Relaxed surfaces of Nb16N17 (I-4m2)

Miller indices refer to the conventional cell with roughly a = 2.9 Å, c = 83.5 Å. A slab's termination, or an adsorbate's site, needn't be the most stable one. Unless it was free, the lattice is the bulk crystal's, which may come from another functional.

A (001) slab (17 N and 16 Nb atoms), relaxed in RPBE:
33
Lattice="2.9349 0 0 0 2.9349 0 0 0 55.2005" pbc="T T F"
N 0 0 7.403
Nb 1.467 1.467 7.993
N 1.467 0 9.795
Nb 0 1.467 10.632
N 1.467 1.467 12.362
Nb 0 0 13.216
N 1.467 0 14.946
Nb 0 1.467 15.806
N 1.467 1.467 17.526
Nb 0 0 18.39
N 1.467 0 20.108
Nb 0 1.467 20.974
N 1.467 1.467 22.686
Nb 0 0 23.56
N 1.467 0 25.255
Nb 0 1.467 26.177
N 1.467 1.467 27.6
Nb 1.467 0 29.024
N 0 1.467 29.946
Nb 0 0 31.641
N 1.467 1.467 32.514
Nb 1.467 0 34.227
N 0 1.467 35.093
Nb 0 0 36.81
N 1.467 1.467 37.674
Nb 1.467 0 39.394
N 0 1.467 40.255
Nb 0 0 41.984
N 1.467 1.467 42.838
Nb 1.467 0 44.568
N 0 1.467 45.406
Nb 1.467 1.467 47.208
N 0 0 47.797

A (001) slab with CO added as an adsorbate (1 C, 68 N, 64 Nb and 1 O atoms), relaxed in RPBE with the first 116 atoms held:
134
Lattice="5.8698 0 0 0 5.8698 0 0 0 55.2005" pbc="T T F"
N 0 0 6.153
N 2.935 0 6.153
N 0 2.935 6.153
N 2.935 2.935 6.153
Nb 1.467 1.467 6.743
Nb 4.402 1.467 6.743
Nb 1.467 4.402 6.743
Nb 4.402 4.402 6.743
N 1.467 0 8.545
N 4.402 0 8.545
N 1.467 2.935 8.545
N 4.402 2.935 8.545
Nb 0 1.467 9.382
Nb 2.935 1.467 9.382
Nb 0 4.402 9.382
Nb 2.935 4.402 9.382
N 1.467 1.467 11.112
N 4.402 1.467 11.112
N 1.467 4.402 11.112
N 4.402 4.402 11.112
Nb 0 0 11.966
Nb 2.935 0 11.966
Nb 0 2.935 11.966
Nb 2.935 2.935 11.966
N 1.467 0 13.696
N 4.402 0 13.696
N 1.467 2.935 13.696
N 4.402 2.935 13.696
Nb 0 1.467 14.556
Nb 2.935 1.467 14.556
Nb 0 4.402 14.556
Nb 2.935 4.402 14.556
N 1.467 1.467 16.276
N 4.402 1.467 16.276
N 1.467 4.402 16.276
N 4.402 4.402 16.276
Nb 0 0 17.14
Nb 2.935 0 17.14
Nb 0 2.935 17.14
Nb 2.935 2.935 17.14
N 1.467 0 18.858
N 4.402 0 18.858
N 1.467 2.935 18.858
N 4.402 2.935 18.858
Nb 0 1.467 19.724
Nb 2.935 1.467 19.724
Nb 0 4.402 19.724
Nb 2.935 4.402 19.724
N 1.467 1.467 21.436
N 4.402 1.467 21.436
N 1.467 4.402 21.436
N 4.402 4.402 21.436
Nb 0 0 22.31
Nb 2.935 0 22.31
Nb 0 2.935 22.31
Nb 2.935 2.935 22.31
N 1.467 0 24.005
N 4.402 0 24.005
N 1.467 2.935 24.005
N 4.402 2.935 24.005
Nb 0 1.467 24.927
Nb 2.935 1.467 24.927
Nb 0 4.402 24.927
Nb 2.935 4.402 24.927
N 1.467 1.467 26.35
N 4.402 1.467 26.35
N 1.467 4.402 26.35
N 4.402 4.402 26.35
Nb 1.467 0 27.774
Nb 4.402 0 27.774
Nb 1.467 2.935 27.774
Nb 4.402 2.935 27.774
N 0 1.467 28.696
N 2.935 1.467 28.696
N 0 4.402 28.696
N 2.935 4.402 28.696
Nb 0 0 30.391
Nb 2.935 0 30.391
Nb 0 2.935 30.391
Nb 2.935 2.935 30.391
N 1.467 1.467 31.264
N 4.402 1.467 31.264
N 1.467 4.402 31.264
N 4.402 4.402 31.264
Nb 1.467 0 32.977
Nb 4.402 0 32.977
Nb 1.467 2.935 32.977
Nb 4.402 2.935 32.977
N 0 1.467 33.843
N 2.935 1.467 33.843
N 0 4.402 33.843
N 2.935 4.402 33.843
Nb 0 0 35.56
Nb 2.935 0 35.56
Nb 0 2.935 35.56
Nb 2.935 2.935 35.56
N 1.467 1.467 36.424
N 4.402 1.467 36.424
N 1.467 4.402 36.424
N 4.402 4.402 36.424
Nb 1.467 0 38.144
Nb 4.402 0 38.144
Nb 1.467 2.935 38.144
Nb 4.402 2.935 38.144
N 0 1.467 39.005
N 2.935 1.467 39.005
N 0 4.402 39.005
N 2.935 4.402 39.005
Nb 0 0 40.734
Nb 2.935 0 40.734
Nb 0 2.935 40.734
Nb 2.935 2.935 40.734
N 1.467 1.467 41.588
N 4.402 1.467 41.588
N 1.467 4.402 41.588
N 4.402 4.402 41.588
Nb 1.467 0 43.318
Nb 4.402 0 43.318
Nb 1.467 2.935 43.318
Nb 4.402 2.935 43.318
N 0 1.467 44.156
N 2.935 1.467 44.155
N 0 4.402 44.156
N 2.935 4.402 44.155
Nb 1.467 1.468 45.957
Nb 4.402 1.468 45.959
Nb 1.467 4.402 45.957
Nb 4.402 4.402 45.957
N 0 0 46.549
N 2.934 0 46.546
N 0 2.935 46.548
N 2.934 2.935 46.546
C 4.96 1.232 50.616
O 5.816 0.832 51.254

A (001) slab with CO added as an adsorbate (1 C, 68 N, 64 Nb and 1 O atoms), relaxed in RPBE with the first 116 atoms held:
134
Lattice="5.8698 0 0 0 5.8698 0 0 0 55.2005" pbc="T T F"
N 0 0 6.153
N 2.935 0 6.153
N 0 2.935 6.153
N 2.935 2.935 6.153
Nb 1.467 1.467 6.743
Nb 4.402 1.467 6.743
Nb 1.467 4.402 6.743
Nb 4.402 4.402 6.743
N 1.467 0 8.545
N 4.402 0 8.545
N 1.467 2.935 8.545
N 4.402 2.935 8.545
Nb 0 1.467 9.382
Nb 2.935 1.467 9.382
Nb 0 4.402 9.382
Nb 2.935 4.402 9.382
N 1.467 1.467 11.112
N 4.402 1.467 11.112
N 1.467 4.402 11.112
N 4.402 4.402 11.112
Nb 0 0 11.966
Nb 2.935 0 11.966
Nb 0 2.935 11.966
Nb 2.935 2.935 11.966
N 1.467 0 13.696
N 4.402 0 13.696
N 1.467 2.935 13.696
N 4.402 2.935 13.696
Nb 0 1.467 14.556
Nb 2.935 1.467 14.556
Nb 0 4.402 14.556
Nb 2.935 4.402 14.556
N 1.467 1.467 16.276
N 4.402 1.467 16.276
N 1.467 4.402 16.276
N 4.402 4.402 16.276
Nb 0 0 17.14
Nb 2.935 0 17.14
Nb 0 2.935 17.14
Nb 2.935 2.935 17.14
N 1.467 0 18.858
N 4.402 0 18.858
N 1.467 2.935 18.858
N 4.402 2.935 18.858
Nb 0 1.467 19.724
Nb 2.935 1.467 19.724
Nb 0 4.402 19.724
Nb 2.935 4.402 19.724
N 1.467 1.467 21.436
N 4.402 1.467 21.436
N 1.467 4.402 21.436
N 4.402 4.402 21.436
Nb 0 0 22.31
Nb 2.935 0 22.31
Nb 0 2.935 22.31
Nb 2.935 2.935 22.31
N 1.467 0 24.005
N 4.402 0 24.005
N 1.467 2.935 24.005
N 4.402 2.935 24.005
Nb 0 1.467 24.927
Nb 2.935 1.467 24.927
Nb 0 4.402 24.927
Nb 2.935 4.402 24.927
N 1.467 1.467 26.35
N 4.402 1.467 26.35
N 1.467 4.402 26.35
N 4.402 4.402 26.35
Nb 1.467 0 27.774
Nb 4.402 0 27.774
Nb 1.467 2.935 27.774
Nb 4.402 2.935 27.774
N 0 1.467 28.696
N 2.935 1.467 28.696
N 0 4.402 28.696
N 2.935 4.402 28.696
Nb 0 0 30.391
Nb 2.935 0 30.391
Nb 0 2.935 30.391
Nb 2.935 2.935 30.391
N 1.467 1.467 31.264
N 4.402 1.467 31.264
N 1.467 4.402 31.264
N 4.402 4.402 31.264
Nb 1.467 0 32.977
Nb 4.402 0 32.977
Nb 1.467 2.935 32.977
Nb 4.402 2.935 32.977
N 0 1.467 33.843
N 2.935 1.467 33.843
N 0 4.402 33.843
N 2.935 4.402 33.843
Nb 0 0 35.56
Nb 2.935 0 35.56
Nb 0 2.935 35.56
Nb 2.935 2.935 35.56
N 1.467 1.467 36.424
N 4.402 1.467 36.424
N 1.467 4.402 36.424
N 4.402 4.402 36.424
Nb 1.467 0 38.144
Nb 4.402 0 38.144
Nb 1.467 2.935 38.144
Nb 4.402 2.935 38.144
N 0 1.467 39.005
N 2.935 1.467 39.005
N 0 4.402 39.005
N 2.935 4.402 39.005
Nb 0 0 40.734
Nb 2.935 0 40.734
Nb 0 2.935 40.734
Nb 2.935 2.935 40.734
N 1.467 1.467 41.588
N 4.402 1.467 41.588
N 1.467 4.402 41.588
N 4.402 4.402 41.588
Nb 1.467 0.003 43.322
Nb 4.402 0.003 43.316
Nb 1.467 2.931 43.322
Nb 4.402 2.931 43.316
N 2.945 1.467 44.158
N 5.86 1.467 44.158
N 0.013 4.402 44.154
N 2.922 4.402 44.154
Nb 4.402 1.467 45.931
Nb 1.467 4.402 45.93
Nb 4.402 4.402 45.967
Nb 1.467 1.467 46.065
N 2.955 2.952 46.552
N 5.849 2.952 46.552
N 2.955 5.852 46.552
N 5.849 5.852 46.552
C 1.467 1.458 48.412
O 1.467 1.448 49.554
